Relaxed surfaces of Eu2Pt2O7 (Fd-3m)

Miller indices refer to the conventional cell with roughly a = 10.3 Å. A slab's termination, or an adsorbate's site, needn't be the most stable one. Unless it was free, the lattice is the bulk crystal's, which may come from another functional.

A (111) slab (8 Eu, 28 O and 8 Pt atoms, net moment 48 μB), relaxed in r2SCAN with the first 19 atoms held:
44
Lattice="7.2854 0 0 -3.6427 6.3093 0 0 0 25.8698" pbc="T T F"
O 1.821 3.155 10.473
Eu 0 2.103 11.217
Eu 3.643 2.103 11.217
Pt -1.821 5.258 11.217
Eu 1.821 5.258 11.217
O 5.464 1.052 11.96
O 1.821 0.725 12.191
O -0.283 4.37 12.191
O 3.926 4.37 12.191
O 0.283 2.266 13.678
O 3.36 2.266 13.678
O 1.821 4.931 13.678
Pt 1.821 1.052 14.191
Eu 5.464 1.052 14.191
Pt 0 4.206 14.191
Pt 3.643 4.206 14.191
O -1.821 3.481 14.704
O -3.36 6.146 14.704
O -0.283 6.146 14.704
O 1.821 0.68 7.726
O -0.322 4.392 7.726
O 3.965 4.392 7.726
Eu 1.821 3.155 8.178
Pt -1.821 3.215 8.277
Pt -3.59 6.279 8.277
Pt -0.053 6.279 8.277
O -0.256 1.955 8.742
O 3.898 1.955 8.742
O 1.821 5.553 8.742
O -1.821 3.471 10.285
O -3.369 6.151 10.285
O -0.274 6.151 10.285
O 1.821 1.365 16.156
O 0.271 4.049 16.156
O 3.371 4.049 16.156
O 5.464 1.052 16.451
Pt 1.821 3.155 17.127
Eu -1.821 3.179 17.192
Eu -3.622 6.297 17.192
Eu -0.021 6.297 17.192
O -1.821 5.258 17.913
O 0.287 2.269 18.025
O 3.356 2.269 18.025
O 1.821 4.927 18.025

A (110) slab (12 Eu, 42 O and 12 Pt atoms, net moment 68.2 μB), relaxed in r2SCAN with the first 32 atoms held:
66
Lattice="7.2854 0 0 0 10.3031 0 0 0 26.3881" pbc="T T F"
Eu 0 0 11.373
Eu 3.643 0 11.373
O 5.464 1.288 11.373
O 1.821 1.688 11.373
O 5.464 4.264 11.373
Pt 0 5.152 11.373
Pt 3.643 5.152 11.373
O 1.821 6.039 11.373
O 5.464 8.615 11.373
O 1.821 9.015 11.373
O 0.283 3.864 12.911
O 3.36 3.864 12.911
O 3.926 6.439 12.911
O 7.003 6.439 12.911
Pt 1.821 2.576 13.194
Eu 5.464 2.576 13.194
Eu 1.821 7.727 13.194
Pt 5.464 7.727 13.194
O 0.283 1.288 13.477
O 3.36 1.288 13.477
O 3.926 9.015 13.477
O 7.003 9.015 13.477
Pt 0 0 15.015
Pt 3.643 0 15.015
O 5.464 0.888 15.015
O 1.821 3.464 15.015
O 5.464 3.864 15.015
Eu 0 5.152 15.015
Eu 3.643 5.152 15.015
O 1.821 6.439 15.015
O 5.464 6.839 15.015
O 1.821 9.415 15.015
O 5.464 3.893 7.711
O 1.821 6.41 7.711
O 1.821 3.556 7.816
Eu 0 5.152 7.847
Eu 3.643 5.152 7.847
O 5.464 6.747 7.816
O 0.286 1.414 9.325
O 3.357 1.414 9.325
O 3.928 8.889 9.325
O 7 8.889 9.325
Eu 5.464 2.57 9.494
Eu 1.821 7.733 9.494
Pt 1.821 2.597 9.567
Pt 5.464 7.706 9.567
O 0.279 3.9 9.855
O 3.364 3.9 9.855
O 3.921 6.403 9.855
O 7.007 6.403 9.855
O 0.241 1.341 16.413
O 3.402 1.341 16.413
O 3.884 8.962 16.413
O 7.045 8.962 16.413
Eu 5.464 2.393 16.931
Eu 1.821 7.91 16.931
Pt 1.821 2.378 16.984
Pt 5.464 7.925 16.984
O 0.331 3.253 17.914
O 3.312 3.253 17.914
O 3.974 7.05 17.914
O 6.954 7.05 17.914
O 5.464 4.471 18.112
Pt 0 5.152 18.084
Pt 3.643 5.152 18.084
O 1.821 5.833 18.112

A (331) slab (20 Eu, 70 O and 20 Pt atoms, net moment 115.2 μB), relaxed in r2SCAN with the first 44 atoms held:
110
Lattice="7.2854 0 0 3.6427 15.8781 0 0 0 28.0529" pbc="T T F"
O 5.464 3.761 11.775
O 1.821 3.371 11.866
O 3.926 9.128 12.09
O 7.003 9.128 12.09
O 5.464 0.864 12.457
Pt 0 0 12.661
Pt 3.643 0 12.661
Eu 1.821 7.939 12.661
Pt 5.464 7.939 12.661
O 5.464 15.014 12.865
O 3.926 6.75 13.232
O 7.003 6.75 13.232
O 5.464 12.117 13.547
O 9.107 12.507 13.456
Pt 1.821 2.925 13.843
Eu 5.464 2.925 13.843
O 3.36 4.243 13.823
O 7.568 4.243 13.823
Eu 3.643 10.864 13.843
Eu 7.285 10.864 13.843
O 3.36 1.606 13.863
O 7.568 1.606 13.863
O 9.107 9.61 14.138
O 5.464 9.221 14.23
O 7.568 14.978 14.454
O 10.645 14.978 14.454
O 1.821 6.714 14.821
Pt 3.643 5.85 15.025
Pt 7.285 5.85 15.025
Eu 5.464 13.789 15.025
Pt 9.107 13.789 15.025
O 5.464 4.986 15.228
O 3.36 12.6 15.596
O 7.568 12.6 15.596
O 1.821 2.479 15.819
O 5.464 2.089 15.911
Eu 3.643 0.836 16.207
Eu 7.285 0.836 16.207
O 3.926 7.456 16.227
O 7.003 7.456 16.227
Pt 5.464 8.775 16.207
Eu 9.107 8.775 16.207
O 3.926 10.093 16.186
O 7.003 10.093 16.186
O 3.991 6.481 7.747
O 6.937 6.481 7.747
O 1.821 5.222 8.035
Pt 5.464 7.606 8.341
Pt 3.646 4.722 8.472
Pt 7.282 4.722 8.472
O 5.464 0.398 8.798
O 1.821 0.699 8.812
O 5.464 4.192 8.863
Eu 1.821 7.418 8.871
O 3.928 8.712 8.9
O 7 8.712 8.9
Eu 3.641 15.075 9.226
Eu 7.288 15.075 9.226
O 5.464 13.835 9.378
O 9.107 13.501 9.527
O 3.35 3.161 9.65
O 7.578 3.161 9.65
O 5.464 10.839 10.105
Eu 5.464 2.093 10.209
Pt 1.821 2.036 10.289
Pt 3.698 10.011 10.309
Pt 7.23 10.011 10.309
O 9.107 9.194 10.463
O 0.265 0.91 10.897
O 3.378 0.91 10.897
O 1.821 6.359 10.972
O 5.464 6.62 11.153
Eu 5.464 12.917 11.384
Eu 3.651 5.055 11.538
Eu 7.277 5.055 11.538
O 3.36 11.63 11.514
O 7.568 11.63 11.514
Pt 9.107 12.979 11.459
O 3.373 14.267 11.483
O 7.555 14.267 11.483
O 9.107 15.112 16.493
O 5.464 15.411 16.546
O 3.358 4.99 16.789
O 7.57 4.99 16.789
O 5.464 12.548 17.206
Pt 1.821 3.782 17.369
Eu 5.464 3.781 17.428
Pt 3.644 11.687 17.409
Pt 7.284 11.687 17.409
O 9.107 10.829 17.611
O 3.354 2.695 17.88
O 7.574 2.695 17.88
O 5.464 8.205 18.098
O 9.107 7.969 18.297
Pt 9.107 14.555 18.353
O 7.535 15.767 18.417
O 10.679 15.767 18.417
Eu 3.621 6.609 18.609
Eu 7.307 6.609 18.609
O 3.303 13.256 18.585
O 7.625 13.256 18.585
Eu 5.464 14.513 18.571
O 1.821 5.099 18.895
O 5.464 5.42 18.88
O 3.978 10.751 19.142
O 6.95 10.751 19.142
Pt 5.464 9.498 19.53
Eu 9.107 9.659 19.701
O 3.875 8.418 20.156
O 7.053 8.418 20.156

A (211) slab (20 Eu, 70 O and 20 Pt atoms, net moment 120 μB), relaxed in r2SCAN with the first 40 atoms held:
110
Lattice="7.2854 0 0 0 17.8454 0 0 0 25.9755" pbc="T T F"
O 3.926 3.949 11.048
O 7.003 3.949 11.048
O 3.926 17.333 11.048
O 7.003 17.333 11.048
O 1.821 5.436 11.61
O 1.821 9.897 11.61
Eu 1.821 2.974 11.936
Pt 5.464 2.974 11.936
O 5.464 9.666 11.936
Pt 1.821 11.897 11.936
Eu 5.464 11.897 11.936
O 5.464 14.128 11.936
O 1.821 0.513 12.263
O 1.821 13.897 12.263
O 3.926 2 12.824
O 7.003 2 12.824
O 3.926 6.461 12.824
O 7.003 6.461 12.824
Pt 0 0 12.988
Pt 3.643 0 12.988
Eu 0 8.923 12.988
Eu 3.643 8.923 12.988
O 0.283 11.384 13.151
O 3.36 11.384 13.151
O 0.283 15.846 13.151
O 3.36 15.846 13.151
O 5.464 3.949 13.713
O 5.464 17.333 13.713
O 1.821 3.718 14.039
Eu 1.821 5.948 14.039
Pt 5.464 5.948 14.039
O 1.821 8.179 14.039
Pt 1.821 14.871 14.039
Eu 5.464 14.871 14.039
O 5.464 7.948 14.366
O 5.464 12.41 14.366
O 0.283 0.513 14.928
O 3.36 0.513 14.928
O 0.283 13.897 14.928
O 3.36 13.897 14.928
O 5.464 3.323 7.59
Eu 1.821 14.405 7.749
O 1.821 7.973 8.052
O 1.821 12.091 8.104
Pt 1.821 6.217 8.453
O 3.722 13.782 8.623
O 7.206 13.782 8.623
O 3.863 0.535 8.709
O 7.065 0.535 8.709
Eu 3.815 2.86 8.779
Eu 7.113 2.86 8.779
Pt 0.066 11.81 8.944
Pt 3.577 11.81 8.944
O 0.27 5.413 8.974
O 3.373 5.413 8.974
O 0.235 9.866 9.01
O 3.407 9.866 9.01
O 5.464 15.925 9.546
O 5.464 11.351 9.608
O 1.821 15.661 9.58
O 1.821 2.364 9.683
Pt 1.821 8.936 9.817
Eu 5.464 8.854 9.788
Pt 5.464 0.017 9.856
Eu 1.821 0.062 9.854
O 5.464 2.026 10.19
O 5.464 6.51 10.264
O 0.273 7.945 10.725
O 3.369 7.945 10.725
Eu 3.699 14.947 10.733
Eu 7.229 14.947 10.733
O 0.282 12.453 10.778
O 3.361 12.453 10.778
Pt 3.677 5.936 10.917
Pt 7.251 5.936 10.917
Eu 3.711 2.913 15.029
Eu 7.217 2.913 15.029
Pt 0.013 11.927 15.11
Pt 3.63 11.927 15.11
O 3.936 5.393 15.252
O 6.992 5.393 15.252
O 3.924 9.936 15.251
O 7.004 9.936 15.251
O 1.821 11.33 15.782
O 1.821 15.815 15.787
O 5.464 2.194 16.116
Eu 1.821 8.878 16.143
Pt 5.464 8.989 16.136
Pt 1.821 17.759 16.15
O 5.464 15.53 16.245
Eu 5.464 17.822 16.185
O 1.821 1.962 16.449
O 1.821 6.445 16.499
O 3.903 7.985 16.855
O 7.025 7.985 16.855
O 3.764 12.505 17.044
O 7.165 12.505 17.044
Eu 0.118 14.877 17.121
Eu 3.524 14.877 17.121
Pt 3.726 6.082 17.237
Pt 7.202 6.082 17.237
O 0.252 17.204 17.288
O 3.391 17.204 17.288
Pt 1.821 3.415 17.659
O 5.464 10.04 17.661
O 5.464 5.833 18.03
Eu 1.821 11.993 18.04
O 0.327 4.358 18.123
O 3.316 4.358 18.123
O 1.821 14.086 18.377
